Relaxed structures from a DFT study of interstitial H near the interface of amorphous HfO2 on amorphous Al2O3

They can include metastable forms and reference structures, such as a clean host or a free molecule. Learned potentials proposed many of the starting structures, and made any amorphous part.

A periodic cell (Al52HHf40O158, net moment 1 μB), relaxed in r2SCAN:
251
Lattice="11 0 0 0 11 0 0 0 23.3476" pbc="T T T"
Al 3.321 7.163 0.021
O 0.764 4.522 0.145
Hf 0.057 6.56 0.249
Hf 1.197 9.508 0.334
Hf 4.7 2.316 0.43
O 2.416 0.171 0.507
O 9.68 3.082 0.508
O 3.767 5.452 0.53
O 7.118 7.26 0.625
Hf 8.178 1.848 0.811
Hf 4.518 9.999 0.958
Hf 8.067 8.943 1.102
O 1.748 7.616 1.171
O 10.05 8.227 1.156
O 4.431 7.823 1.331
O 8.586 10.981 1.478
O 7.492 4.974 1.581
O 0.995 1.944 1.667
O 6.306 9.818 1.822
Hf 5.375 5.819 1.853
O 4.363 1.16 1.969
O 5.076 3.756 1.964
O 10.205 5.646 2.011
Hf 0.088 3.776 2.15
O 0.862 9.89 2.338
O 7.082 1.78 2.631
O 3.419 9.931 2.625
Hf 2.329 0.719 2.743
O 1.658 4.41 3.053
Hf 2.919 7.984 3.07
Hf 10.677 8.344 3.149
O 8.441 9.028 3.178
Hf 8.447 5.262 3.322
O 3.927 6.265 3.333
Hf 7.374 10.895 3.38
O 9.561 3.481 3.525
O 6.619 6.465 3.49
Hf 5.305 2.61 3.664
O 1.196 7.196 3.705
H 5.237 0.264 3.828
O 3.489 1.802 4.137
O 9.438 6.954 4.182
O 7.106 3.978 4.339
O 1.255 0.864 4.44
O 8.96 0.57 4.5
O 4.52 4.201 4.626
Hf 2.622 5.139 4.619
Hf 7.489 7.916 4.754
O 6.449 9.759 4.849
O 3.249 8.548 4.94
O 10.775 9.163 4.973
Hf 8.407 2.523 5.061
O 6.465 1.614 5.214
Hf 10.767 0.109 5.483
O 1.913 3.495 5.573
Hf 5.727 5.536 5.641
O 7.756 6.04 5.767
O 5.765 7.568 5.859
O 1.33 6.035 6.045
O 4.193 0.247 6.085
Hf 2.636 1.613 6.108
O 10.053 5.064 6.119
Hf 10.527 7.166 6.089
Hf 4.651 9.259 6.063
O 10.298 2.09 6.193
O 8.623 8.561 6.25
O 3.817 5.86 6.464
O 1.421 0.009 6.825
O 8.109 3.166 6.926
O 4.329 2.802 7.015
Hf 0.631 4.109 7.011
Hf 5.655 1.234 7.205
O 0.92 8.199 7.311
O 9.903 10.619 7.407
O 7.729 0.812 7.531
O 6.274 4.993 7.523
Hf 8.426 5.097 7.497
Hf 7.922 9.823 7.566
Hf 2.547 6.933 7.663
O 5.878 10.107 7.719
O 1.598 2.413 7.839
O 9.623 6.883 7.873
O 3.698 8.678 7.851
Hf 9.427 1.789 8.093
O 10.07 3.802 8.429
O 1.5 5.312 8.402
Hf 0.646 9.927 8.36
Hf 4.868 4.026 8.624
O 3.86 0.777 8.667
O 5.997 2.356 8.936
O 4.109 5.898 9.295
O 10.991 0.808 9.374
O 8.378 9.222 9.356
Hf 4.281 9.92 9.432
O 8.362 5.472 9.548
Hf 2.209 1.65 9.616
O 3.174 3.509 9.692
O 2.119 10.329 9.748
O 2.203 7.299 9.926
Hf 9.426 7.32 9.867
O 10.979 8.681 9.915
O 8.854 2.175 9.999
O 5.791 8.444 10.023
Hf 2.169 5.227 10.299
O 5.846 10.939 10.437
Hf 9.574 4.045 10.526
O 0.771 3.784 10.564
O 5.604 3.986 10.795
Hf 5.598 1.892 10.884
Hf 4.539 7.12 10.869
O 10.524 6.042 11.012
Hf 7.247 9.597 11.064
O 3.714 1.493 11.247
O 3.631 8.937 11.235
Hf 10.19 0.833 11.296
Hf 1.514 8.875 11.346
O 8.373 7.861 11.497
O 1.28 1.442 11.591
O 8.245 0.263 11.769
O 3.204 5.943 12.01
O 6.137 6.484 12.031
O 10.156 2.687 12.122
O 8.242 4.425 12.055
Al 6.509 4.74 12.063
O 10.978 10.104 12.104
Al 0.864 3.168 12.232
Al 2.74 1.205 12.73
O 6.473 2.075 12.702
Al 10.738 6.266 12.774
O 1.111 7.441 12.831
Al 7.48 7.32 12.977
O 6.827 9.084 12.998
O 0.631 4.765 13.107
O 2.127 10.452 13.216
Al 8.123 1.32 13.331
O 2.241 2.907 13.361
O 4.252 0.636 13.645
O 9.062 6.327 13.566
Al 2.735 6.604 13.626
O 9.819 0.715 13.69
O 6.572 4.576 13.858
Al 0.337 10.656 13.872
Al 8.363 4.529 13.977
O 3.535 8.19 13.998
Al 5.627 1.539 14.196
O 8.629 2.796 14.304
Al 3.575 10.012 14.26
O 7.019 0.464 14.531
O 4.364 5.855 14.484
Al 1.52 4.084 14.677
O 6.745 7.289 14.74
Al 6.829 9.7 14.666
O 0.868 1.192 14.884
Al 10.221 2.103 14.916
Al 4.889 7.521 15.018
Al 5.376 4.599 15.132
O 1.942 5.835 15.073
O 10.825 9.621 15.213
O 5.174 9.49 15.3
O 5.222 2.787 15.401
O 10.834 3.795 15.352
O 8.225 9.163 15.614
O 8.42 5.188 15.795
O 3.073 10.81 15.777
Al 8.206 7.284 15.881
Al 2.192 1.342 16.038
O 2.408 3.196 15.986
O 9.979 7.062 16.207
O 9.657 1.198 16.33
Al 10.249 5.173 16.434
Al 9.322 10.4 16.35
Al 0.054 8.438 16.504
O 4.296 7.332 16.683
Al 2.286 6.256 16.809
O 5.849 4.884 16.879
Al 4.342 10.3 17.001
Al 5.513 2.387 17.17
O 1.625 7.916 17.152
Al 7.634 4.656 17.33
O 5.314 0.712 17.356
O 7.254 2.843 17.369
O 0.733 5.497 17.351
O 7.357 7.164 17.479
Al 8.522 1.646 17.567
O 10.344 9.679 17.635
O 8.015 10.969 17.605
O 2.492 1.549 17.747
Al 2.54 3.388 17.779
Al 5.611 7.616 17.807
O 9.593 4.377 17.939
O 3.197 5.171 17.903
O 5.517 9.329 18.026
O 2.958 10.071 18.201
O 4.414 3.16 18.418
Al 4.909 4.978 18.456
Al 2.118 8.656 18.685
Al 6.855 10.264 18.688
O 1.172 3.539 18.949
Al 0.166 5.043 19.027
O 9.145 2.05 19.138
O 7.621 5.129 19.069
Al 2.692 0.508 19.25
O 5.325 6.583 19.175
Al 10.693 10.372 19.235
Al 8.008 6.983 19.266
O 0.859 0.63 19.549
O 9.727 6.898 19.506
O 7.639 8.872 19.503
Al 8.825 3.843 19.585
O 0.687 8.99 19.68
O 3.069 7.923 19.941
O 1.121 6.259 19.962
O 6.709 0.439 20.091
Al 1.002 2.301 20.196
O 2.756 1.992 20.291
O 5.363 4.441 20.27
Al 3.982 3.215 20.388
O 9.452 10.777 20.396
Al 8.274 1.282 20.535
O 10.271 4.241 20.544
Al 0.007 7.56 20.46
O 3.794 10.65 20.536
Al 2.696 6.317 20.776
O 7.847 3.047 20.862
Al 5.732 6.099 20.983
O 7.273 6.989 21.003
O 2.99 4.541 21.116
Al 3.991 8.895 21.14
Al 7.255 8.729 21.216
Al 5.295 0.32 21.259
O 5.077 2.255 21.422
Al 6.396 3.5 21.644
O 5.671 9.386 21.555
O 4.335 6.975 21.717
O 0.482 2.422 21.904
Al 9.542 10.63 22.144
O 0.074 8.099 22.17
O 8.48 1.017 22.313
Al 10.382 3.882 22.35
O 6.399 5.109 22.412
O 1.951 6.361 22.426
O 8.391 9.311 22.448
O 9.451 5.552 22.721
O 3.13 8.972 22.779
Al 2.515 4.577 22.895
O 0.077 10.963 22.889
O 5.194 0.413 23.038
O 2.83 2.814 23.22
Al 1.353 1.563 23.273
O 6.638 2.741 23.302
Al 7.784 5.741 23.326

A periodic cell (Al52HHf40O158, net moment 1 μB), relaxed in r2SCAN:
251
Lattice="11 0 0 0 11 0 0 0 23.3476" pbc="T T T"
Al 3.3 7.154 0.035
O 0.742 4.512 0.142
Hf 0.031 6.547 0.252
Hf 1.173 9.492 0.324
Hf 4.674 2.289 0.409
O 2.392 0.153 0.512
O 9.665 3.067 0.506
O 3.742 5.442 0.539
O 7.067 7.243 0.624
Hf 8.167 1.821 0.815
Hf 4.479 9.998 1.001
Hf 8.023 8.935 1.111
O 1.715 7.606 1.187
O 10.008 8.2 1.153
O 4.386 7.811 1.366
O 8.538 10.948 1.461
O 0.96 1.932 1.649
O 7.472 4.966 1.59
Hf 5.36 5.784 1.849
O 6.26 9.791 1.839
O 5.055 3.723 1.938
O 4.337 1.133 1.954
O 10.179 5.615 2.011
Hf 0.059 3.754 2.139
O 0.802 9.908 2.315
Hf 2.288 0.701 2.727
O 7.137 1.802 2.659
O 3.364 9.908 2.678
O 1.648 4.39 3.036
Hf 2.889 7.951 3.097
Hf 10.626 8.376 3.137
O 8.386 8.985 3.181
Hf 8.444 5.244 3.331
O 3.901 6.229 3.351
Hf 7.262 10.886 3.415
O 9.546 3.466 3.532
O 6.586 6.425 3.507
Hf 5.324 2.505 3.601
O 1.136 7.23 3.725
O 3.468 1.736 4.136
O 9.438 6.945 4.173
O 7.064 3.938 4.332
O 1.203 0.857 4.414
O 8.912 0.531 4.542
O 4.5 4.129 4.596
Hf 2.642 5.042 4.588
Hf 7.506 7.873 4.758
O 6.444 9.68 4.941
H 4.457 0.374 4.963
Hf 8.384 2.483 5.047
O 3.274 8.427 4.999
O 10.747 9.157 4.987
O 6.454 1.584 5.279
Hf 10.725 0.106 5.467
O 1.832 3.436 5.531
Hf 5.786 5.409 5.571
O 7.797 5.951 5.697
O 4.209 0.153 5.892
O 5.764 7.422 5.889
O 1.428 6.018 6.045
Hf 2.561 1.62 6.095
O 10.107 5.076 6.092
Hf 10.591 7.16 6.059
Hf 4.71 9.076 6.117
O 10.297 2.07 6.189
O 8.623 8.494 6.277
O 3.883 5.553 6.686
O 1.414 10.996 6.806
O 4.251 2.716 6.879
O 8.15 3.152 6.91
Hf 0.632 4.115 7.013
Hf 5.659 1.233 7.249
O 0.963 8.186 7.309
O 9.883 10.613 7.4
O 6.337 4.932 7.486
Hf 8.464 5.084 7.48
Hf 7.912 9.824 7.528
O 7.7 0.822 7.637
Hf 2.562 6.89 7.709
O 5.846 10.11 7.684
O 1.587 2.418 7.827
O 9.686 6.854 7.856
O 3.744 8.609 7.9
Hf 9.425 1.792 8.089
Hf 4.681 4.134 8.342
Hf 0.639 9.916 8.342
O 10.078 3.811 8.42
O 1.504 5.283 8.42
O 3.828 0.73 8.517
O 5.879 2.491 8.845
O 4.076 5.928 9.302
O 8.336 9.187 9.305
O -0.001 0.815 9.357
Hf 4.297 9.937 9.449
O 8.368 5.482 9.531
Hf 2.196 1.637 9.593
O 3.199 3.494 9.669
O 2.123 10.328 9.723
Hf 9.421 7.32 9.843
O 2.122 7.277 9.913
O 10.953 8.709 9.898
O 8.853 2.195 9.993
O 5.785 8.472 10.028
Hf 2.173 5.218 10.327
O 5.878 0.01 10.352
Hf 9.574 4.056 10.525
O 0.78 3.769 10.55
Hf 5.554 2.016 10.81
O 5.552 4.038 10.886
Hf 4.575 7.111 10.883
O 10.523 6.047 11.004
Hf 7.246 9.633 11.039
O 3.706 1.421 11.176
O 3.618 8.912 11.211
Hf 10.199 0.835 11.287
Hf 1.502 8.862 11.328
O 8.392 7.902 11.484
O 1.285 1.438 11.57
O 8.269 0.262 11.746
O 3.211 5.97 12.006
O 6.168 6.517 12.04
O 10.163 2.689 12.115
O 8.255 4.442 12.055
Al 6.522 4.767 12.089
O 10.983 10.106 12.093
Al 0.87 3.159 12.221
O 6.47 2.059 12.644
Al 2.749 1.19 12.696
Al 10.744 6.27 12.764
O 1.112 7.447 12.827
Al 7.509 7.36 12.968
O 6.827 9.115 12.977
O 0.654 4.769 13.081
O 2.128 10.453 13.202
Al 8.118 1.329 13.301
O 2.257 2.899 13.335
O 4.25 0.641 13.621
O 9.075 6.343 13.559
Al 2.74 6.616 13.629
O 9.818 0.718 13.674
O 6.588 4.589 13.871
Al 0.339 10.66 13.862
Al 8.375 4.539 13.98
O 3.541 8.199 13.991
Al 5.628 1.553 14.151
O 8.627 2.799 14.285
Al 3.577 10.02 14.251
O 7.018 0.481 14.509
O 4.37 5.867 14.472
Al 1.525 4.083 14.663
O 6.757 7.312 14.726
Al 6.829 9.718 14.652
O 0.863 1.199 14.872
Al 10.214 2.104 14.902
Al 4.899 7.534 15.011
Al 5.373 4.604 15.124
O 1.944 5.835 15.066
O 10.83 9.625 15.204
O 10.831 3.805 15.326
O 5.177 9.501 15.288
O 5.218 2.793 15.37
O 8.226 9.177 15.601
O 8.424 5.192 15.789
O 3.068 10.809 15.767
Al 8.205 7.299 15.88
Al 2.189 1.341 16.027
O 2.404 3.195 15.975
O 9.977 7.069 16.203
O 9.649 1.203 16.318
Al 9.324 10.405 16.343
Al 10.244 5.174 16.428
Al 0.057 8.442 16.497
O 4.306 7.34 16.674
Al 2.274 6.251 16.806
O 5.845 4.879 16.871
Al 4.343 10.301 16.991
Al 5.505 2.392 17.144
O 1.625 7.914 17.148
O 5.298 0.721 17.328
Al 7.631 4.65 17.319
O 0.724 5.496 17.347
O 7.248 2.839 17.35
O 7.355 7.163 17.474
Al 8.512 1.642 17.56
O 10.345 9.681 17.627
O 8.014 10.963 17.604
O 2.476 1.546 17.737
Al 2.533 3.384 17.773
Al 5.611 7.618 17.809
O 9.585 4.369 17.929
O 3.192 5.17 17.893
O 5.522 9.335 18.021
O 2.958 10.066 18.193
O 4.406 3.158 18.403
Al 4.903 4.973 18.449
Al 2.116 8.653 18.683
Al 6.869 10.246 18.696
O 1.161 3.539 18.942
Al 0.152 5.043 19.025
O 9.133 2.043 19.132
O 7.611 5.118 19.058
Al 2.684 0.503 19.242
O 5.32 6.578 19.172
Al 10.687 10.365 19.232
Al 8.002 6.965 19.264
O 0.851 0.624 19.544
O 9.725 6.876 19.5
O 7.644 8.85 19.504
Al 8.814 3.834 19.579
O 0.679 8.98 19.674
O 3.06 7.915 19.944
O 1.115 6.25 19.964
O 6.701 0.429 20.087
Al 0.992 2.297 20.186
O 2.746 1.991 20.278
O 5.354 4.43 20.266
Al 3.974 3.209 20.385
O 9.441 10.762 20.388
Al 8.266 1.272 20.532
O 10.256 4.238 20.539
Al 0 7.551 20.457
O 3.771 10.642 20.54
Al 2.686 6.311 20.785
O 7.838 3.04 20.859
Al 5.716 6.085 20.986
O 7.264 6.964 21.002
O 2.982 4.534 21.12
Al 3.975 8.885 21.147
Al 7.245 8.704 21.215
Al 5.283 0.295 21.255
O 5.062 2.24 21.423
O 5.661 9.369 21.521
Al 6.387 3.48 21.65
O 4.32 6.963 21.724
O 0.462 2.413 21.892
Al 9.52 10.608 22.139
O 0.06 8.09 22.17
O 8.474 1.004 22.304
Al 10.361 3.871 22.345
O 6.376 5.087 22.419
O 1.934 6.354 22.433
O 8.373 9.288 22.447
O 9.427 5.54 22.724
O 3.116 8.959 22.789
Al 2.495 4.565 22.896
O 0.063 10.951 22.872
O 5.165 0.376 23.035
O 2.803 2.798 23.211
Al 1.326 1.545 23.259
O 6.625 2.706 23.302
Al 7.759 5.732 23.332

A periodic cell (Al52HHf40O158, net moment 1 μB), relaxed in r2SCAN:
251
Lattice="11 0 0 0 11 0 0 0 23.3476" pbc="T T T"
Al 7.776 5.709 -0.002
O 0.761 4.519 0.147
Hf 0.046 6.561 0.196
Hf 4.701 2.303 0.421
Hf 1.302 9.445 0.414
O 9.697 3.065 0.529
O 3.76 5.454 0.507
O 2.483 0.169 0.649
O 7.131 7.248 0.622
Hf 8.2 1.829 0.83
Hf 4.408 9.991 1.019
Hf 8.058 8.94 1.092
O 1.729 7.487 1.158
O 10.102 8.265 1.153
O 4.408 7.848 1.308
O 8.618 10.975 1.513
O 7.497 4.966 1.603
O 0.998 1.932 1.707
O 6.313 9.839 1.778
O 5.091 3.804 1.925
Hf 5.316 5.86 1.867
O 10.199 5.673 2.044
O 4.424 1.284 2.061
Hf 0.083 3.777 2.143
O 1.063 9.704 2.486
O 7.116 1.775 2.681
Hf 2.408 0.751 2.815
O 3.639 10.08 2.916
Hf 2.847 8.144 2.965
O 1.662 4.372 3.057
Hf 10.693 8.205 3.141
O 8.428 8.992 3.167
Hf 8.429 5.248 3.334
O 3.866 6.357 3.283
Hf 7.359 10.852 3.348
O 9.535 3.471 3.531
O 6.584 6.455 3.507
Hf 5.312 2.706 3.628
O 1.224 7.087 3.717
O 3.547 1.823 4.237
O 9.41 6.943 4.216
O 7.055 3.954 4.345
O 8.931 0.507 4.517
O 1.262 0.906 4.47
O 4.467 4.29 4.549
Hf 2.553 5.306 4.541
Hf 7.463 7.909 4.732
O 6.333 9.712 4.732
H 4.255 0.557 5.021
Hf 8.372 2.471 5.024
O 3.184 8.467 4.973
O 10.776 9.118 4.959
O 6.394 1.562 5.197
Hf 10.766 0.08 5.463
O 1.879 3.584 5.579
Hf 5.694 5.514 5.639
O 7.726 6.02 5.752
O 5.767 7.539 5.902
O 4.148 0.235 5.952
Hf 4.627 9.147 6.017
O 10.036 5.116 6.128
O 1.301 6.1 6.088
Hf 10.5 7.224 6.114
Hf 2.542 1.752 6.174
O 10.257 2.06 6.154
O 8.566 8.6 6.234
O 3.795 5.858 6.494
O 1.395 0.065 6.853
O 8.093 3.171 6.883
O 4.307 2.825 6.987
Hf 0.614 4.211 7.016
Hf 5.664 1.264 7.215
O 0.902 8.24 7.343
O 9.882 10.623 7.397
O 6.259 4.987 7.529
Hf 8.403 5.104 7.483
O 7.712 0.837 7.555
Hf 7.899 9.845 7.574
O 5.84 10.155 7.634
Hf 2.535 6.96 7.67
O 1.537 2.492 7.856
O 9.571 6.932 7.874
O 3.698 8.693 7.851
Hf 9.428 1.813 8.063
O 10.044 3.825 8.407
O 1.462 5.377 8.441
Hf 0.623 9.958 8.375
O 3.805 0.782 8.53
Hf 4.832 4.059 8.619
O 5.965 2.381 8.919
O 4.086 5.917 9.304
O 10.98 0.839 9.369
O 8.367 9.247 9.36
Hf 4.26 9.961 9.408
O 8.357 5.487 9.543
Hf 2.175 1.67 9.61
O 3.15 3.524 9.695
O 2.115 10.368 9.744
Hf 9.422 7.338 9.872
O 10.975 8.702 9.932
O 8.841 2.192 9.983
O 2.224 7.336 9.967
O 5.767 8.477 9.995
Hf 2.149 5.249 10.324
O 5.857 10.976 10.354
O 0.76 3.78 10.546
Hf 9.561 4.056 10.512
O 5.593 3.997 10.784
Hf 5.609 1.913 10.883
Hf 4.506 7.165 10.864
O 10.533 6.052 11.002
Hf 7.221 9.612 11.055
O 3.718 1.461 11.191
O 3.634 8.997 11.233
Hf 10.163 0.85 11.294
Hf 1.514 8.906 11.368
O 8.359 7.884 11.491
O 1.278 1.449 11.572
O 8.217 0.284 11.759
O 8.227 4.431 12.035
Al 6.497 4.771 12.045
O 3.212 5.952 12.016
O 6.123 6.513 12.01
O 10.151 2.698 12.115
O 10.961 10.127 12.101
Al 0.859 3.171 12.218
Al 2.743 1.202 12.699
O 6.456 2.084 12.705
Al 10.743 6.274 12.767
O 1.11 7.455 12.83
Al 7.47 7.334 12.969
O 6.812 9.102 12.989
O 0.649 4.774 13.081
O 2.119 10.451 13.19
Al 8.105 1.33 13.333
O 2.247 2.903 13.335
O 9.062 6.329 13.545
O 4.245 0.64 13.622
Al 2.745 6.606 13.634
O 9.804 0.726 13.677
O 6.567 4.604 13.838
Al 0.325 10.668 13.868
Al 8.356 4.539 13.962
O 3.538 8.196 13.988
Al 5.612 1.542 14.203
Al 3.57 10.015 14.245
O 8.617 2.806 14.293
O 7.01 0.471 14.527
O 4.365 5.874 14.491
Al 1.524 4.075 14.664
O 6.752 7.303 14.731
Al 6.83 9.707 14.665
O 0.859 1.196 14.87
Al 10.209 2.108 14.908
Al 4.895 7.539 15.022
Al 5.384 4.617 15.126
O 1.94 5.825 15.062
O 10.823 9.625 15.204
O 10.83 3.798 15.318
O 5.174 9.498 15.289
O 5.218 2.813 15.377
O 8.227 9.168 15.608
O 8.417 5.19 15.782
O 3.06 10.796 15.758
Al 8.209 7.286 15.88
Al 2.188 1.33 16.03
O 2.4 3.185 15.976
O 9.985 7.06 16.188
O 9.646 1.199 16.32
Al 10.24 5.16 16.419
Al 9.324 10.4 16.355
Al 0.058 8.437 16.492
O 4.331 7.362 16.689
Al 2.257 6.231 16.804
O 5.864 4.879 16.873
Al 4.359 10.291 16.981
Al 5.51 2.4 17.146
O 1.629 7.901 17.128
O 5.291 0.731 17.267
Al 7.65 4.635 17.328
O 0.719 5.471 17.337
O 7.254 2.83 17.362
O 7.377 7.164 17.482
Al 8.522 1.638 17.576
O 10.357 9.679 17.63
O 8.024 10.959 17.614
O 2.491 1.537 17.735
Al 2.542 3.374 17.774
Al 5.637 7.628 17.819
O 9.58 4.335 17.91
O 3.202 5.167 17.88
O 5.559 9.349 18.036
O 2.977 10.058 18.178
O 4.415 3.159 18.402
Al 4.915 4.976 18.444
Al 2.145 8.637 18.659
Al 6.916 10.228 18.73
O 1.175 3.526 18.946
Al 0.161 5.033 19.022
O 9.154 2.026 19.145
O 7.637 5.107 19.069
Al 2.713 0.494 19.238
O 5.352 6.572 19.169
Al 10.724 10.357 19.237
Al 8.037 6.95 19.265
O 9.766 6.826 19.452
O 7.714 8.843 19.516
O 0.886 0.616 19.551
Al 8.836 3.817 19.588
O 0.711 8.962 19.653
O 1.157 6.242 19.915
O 3.108 7.898 19.899
O 6.752 0.417 20.115
Al 1.027 2.289 20.205
O 2.78 1.98 20.277
O 5.386 4.422 20.255
Al 4.009 3.198 20.378
Al 0.028 7.526 20.416
O 9.509 10.76 20.425
O 10.283 4.23 20.538
O 3.818 10.637 20.508
Al 8.32 1.253 20.567
Al 2.722 6.297 20.746
O 7.884 3.023 20.887
Al 5.755 6.077 20.978
O 7.301 6.968 21
O 3.011 4.519 21.104
Al 4.015 8.877 21.107
Al 7.295 8.71 21.227
Al 5.307 0.29 21.271
O 5.104 2.233 21.411
O 5.701 9.37 21.507
Al 6.418 3.473 21.645
O 4.353 6.955 21.698
O 0.494 2.407 21.914
O 0.017 8.04 22.119
Al 9.638 10.606 22.178
O 8.559 0.997 22.345
Al 10.384 3.858 22.351
O 6.408 5.08 22.408
O 1.949 6.342 22.378
O 8.424 9.317 22.456
O 9.433 5.499 22.732
O 3.106 8.945 22.699
Al 2.511 4.563 22.879
O 0.181 10.961 22.944
O 5.111 0.386 23.048
O 2.827 2.797 23.224
Al 1.345 1.52 23.315
O 6.652 2.696 23.306
Al 3.313 7.15 23.331
